Relaxed surfaces of BiPrDy2Cs4S8 (C2/m)

Miller indices refer to the conventional cell with roughly a = 14.3 Å, b = 8.4 Å, c = 9.4 Å, beta = 120.7°. A slab's termination, or an adsorbate's site, needn't be the most stable one. Unless it was free, the lattice is the bulk crystal's, which may come from another functional.

A (11-1) slab (2 Bi, 8 Cs, 4 Dy, 2 Pr and 16 S atoms), relaxed in r2SCAN with the first 16 atoms held:
32
Lattice="8.3258 0 0 0.0001 9.3817 0 0 0 26.269" pbc="T T F"
S 4.215 0.063 11.28
S 8.253 0.059 11.34
Cs 2.072 2.852 11.585
Cs 6.235 2.852 11.585
Pr 2.072 7.543 11.585
Dy 6.235 7.543 11.585
S 4.217 5.646 11.83
S 8.254 5.642 11.89
S 6.271 7.597 14.379
S 2.014 7.589 14.458
Cs 4.143 1.014 14.68
Cs 8.306 1.014 14.68
Bi 4.143 5.705 14.68
Dy 8.306 5.705 14.68
S 6.273 3.821 14.901
S 2.015 3.813 14.98
Cs 4.172 4.765 8.149
Cs 8.321 4.838 8.198
S 2.115 1.862 8.35
S 6.207 1.857 8.278
Dy 4.174 0.047 8.705
Bi 8.308 0.171 8.68
S 2.192 7.533 8.721
S 6.153 7.515 8.845
S 0.03 5.719 17.459
Dy 2.053 3.776 17.571
Pr 6.222 3.764 17.637
S 4.071 5.706 17.59
S 4.057 1.991 17.971
Cs 6.217 8.466 18.023
S 0.053 2.012 18.053
Cs 2.045 8.482 18.161

A (10-1) slab (3 Bi, 12 Cs, 6 Dy, 3 Pr and 24 S atoms), relaxed in r2SCAN:
48
Lattice="8.306 0 0 0 12.5434 0 0 0 30.3003" pbc="T T F"
Cs 4.325 3.027 7.528
S 6.263 5.493 8.503
S 2.284 5.245 8.637
Dy 6.253 8.011 8.641
S 4.314 8.782 9.967
S 8.248 8.401 10.07
Pr 0.135 5.398 10.428
Bi 4.033 5.475 10.543
Cs 0.102 11.927 10.537
Cs 4.26 12.102 10.551
S 0.08 2.634 11.026
S 4.246 2.819 10.976
S 2.127 5.525 12.5
S 6.422 5.5 12.536
Cs 2.166 9.018 12.723
Dy 2.135 2.76 12.857
Dy 6.365 2.852 12.859
Cs 6.283 8.967 12.875
S 2.163 12.539 13.142
S 6.346 0 13.173
S 4.216 2.83 14.698
S 0.113 2.809 14.751
Bi 0.065 0 15.15
Pr 4.249 0 15.15
Cs 0.134 6.272 15.15
Cs 4.281 6.272 15.15
S 0.113 9.734 15.55
S 4.216 9.713 15.602
S 6.346 0 17.128
S 2.163 0.005 17.159
Cs 6.283 3.576 17.425
Dy 6.365 9.692 17.441
Dy 2.135 9.783 17.443
Cs 2.166 3.525 17.578
S 2.127 7.018 17.8
S 6.422 7.043 17.765
S 4.246 9.725 19.324
S 0.08 9.909 19.275
Cs 4.26 0.441 19.749
Cs 0.102 0.616 19.763
Bi 4.033 7.068 19.757
Pr 0.135 7.145 19.872
S 8.248 4.143 20.231
S 4.314 3.761 20.333
Dy 6.253 4.532 21.659
S 2.284 7.299 21.663
S 6.263 7.05 21.797
Cs 4.325 9.517 22.772

A (100) slab (2 Bi, 8 Cs, 4 Dy, 2 Pr and 16 S atoms), relaxed in r2SCAN with the first 16 atoms held:
32
Lattice="8.306 0 0 0 9.3991 0 0 0 26.2186" pbc="T T F"
S 2.092 3.749 11.202
S 6.214 3.749 11.202
Cs 0 0.995 11.519
Cs 4.153 0.995 11.519
Pr 0 5.694 11.519
Bi 4.153 5.694 11.519
S 2.092 7.639 11.836
S 6.214 7.639 11.836
S 0 5.694 14.401
S 4.153 5.691 14.382
Cs 2.077 2.847 14.616
Cs 6.23 2.847 14.616
Dy 2.077 7.547 14.616
Dy 6.23 7.547 14.616
S 0 0.004 14.849
S 4.153 0 14.83
Cs 2.082 8.47 8.098
Cs 6.224 8.47 8.098
S 0 2.027 8.205
S 4.153 2.034 8.17
Dy 2.082 3.738 8.599
Dy 6.224 3.738 8.599
S 0 5.633 8.609
S 4.153 5.649 8.627
S 2.113 7.481 17.35
S 6.193 7.481 17.35
Pr 4.153 0.049 17.539
Bi 0 0.163 17.495
S 2.033 1.929 17.882
S 6.273 1.929 17.882
Cs 0 4.846 18.038
Cs 4.153 4.781 17.951

A (001) slab (2 Bi, 8 Cs, 4 Dy, 2 Pr and 16 S atoms), relaxed in r2SCAN with the first 12 atoms held:
32
Lattice="8.306 0 0 -4.153 7.2161 0 0 0 32.5114" pbc="T T F"
S 2.092 1.12 13.729
S 6.214 1.12 13.729
S 4.153 4.845 13.696
S 0 4.863 13.702
Cs 2.077 3.585 16.256
Cs 6.23 3.585 16.256
Cs 0 7.193 16.256
Cs 4.153 7.193 16.256
S 0 2.326 18.816
S 4.153 2.308 18.809
S -2.061 6.051 18.782
S 2.061 6.051 18.782
Cs 2.096 1.191 8.582
Cs 6.21 1.191 8.582
S -2.103 3.661 10.711
S 2.103 3.661 10.711
S 0 7.144 10.745
S 4.153 7.147 10.734
Bi 4.153 2.454 12.207
Dy -2.075 5.985 12.217
Dy 2.075 5.985 12.217
Pr 0 2.41 12.253
Dy 2.071 1.166 20.271
Dy 6.235 1.166 20.271
Bi 0 4.846 20.29
Pr 4.153 4.807 20.339
S 4.153 0.002 21.735
S 0 0.069 21.752
S 2.077 3.491 21.814
S 6.229 3.491 21.814
Cs 4.153 2.265 23.981
Cs 0 2.377 23.995
